Relaxed point defects in W (Im-3m)

Each is one defect in a periodic cell, named by the atoms that it adds and removes. Nearby atoms may have rearranged, and its site needn't be the most stable one. Unless it was free, the lattice is the bulk crystal's, which may come from another functional.

Cu in place of one W atom (CuW53), relaxed in r2SCAN:
54
Lattice="0 0 -9.5066 0 9.5066 0 9.5066 0 0" pbc="T T T"
W 1.589 1.589 -7.917
W 4.753 1.585 -7.922
W 7.917 1.589 -7.917
W 1.585 4.753 -7.922
W 4.753 4.753 -7.923
W 7.922 4.753 -7.922
W 1.589 7.917 -7.917
W 4.753 7.922 -7.922
W 7.917 7.917 -7.917
W 0 0 -6.37
W 3.166 0 -6.34
W 6.34 0 -6.34
W 0 3.166 -6.34
W 3.17 3.17 -6.337
W 6.337 3.17 -6.337
W 0 6.34 -6.34
W 3.17 6.337 -6.337
W 6.337 6.337 -6.337
W 1.585 1.585 -4.753
W 4.753 1.584 -4.753
W 7.922 1.585 -4.753
W 1.584 4.753 -4.753
W 4.753 4.753 -4.753
W 7.923 4.753 -4.753
W 1.585 7.922 -4.753
W 4.753 7.923 -4.753
W 7.922 7.922 -4.753
W 3.166 0 -3.166
W 6.34 0 -3.166
W 0 3.166 -3.166
W 3.17 3.17 -3.17
W 6.337 3.17 -3.17
W 0 6.34 -3.166
W 3.17 6.337 -3.17
W 6.337 6.337 -3.17
W 0 0 -3.137
W 1.589 1.589 -1.589
W 4.753 1.585 -1.585
W 7.917 1.589 -1.589
W 1.585 4.753 -1.585
W 4.753 4.753 -1.584
W 7.922 4.753 -1.585
W 1.589 7.917 -1.589
W 4.753 7.922 -1.585
W 7.917 7.917 -1.589
Cu 0 0 0
W 3.137 0 0
W 6.37 0 0
W 0 3.137 0
W 3.166 3.166 0
W 6.34 3.166 0
W 3.166 6.34 0
W 6.34 6.34 0
W 0 6.37 0
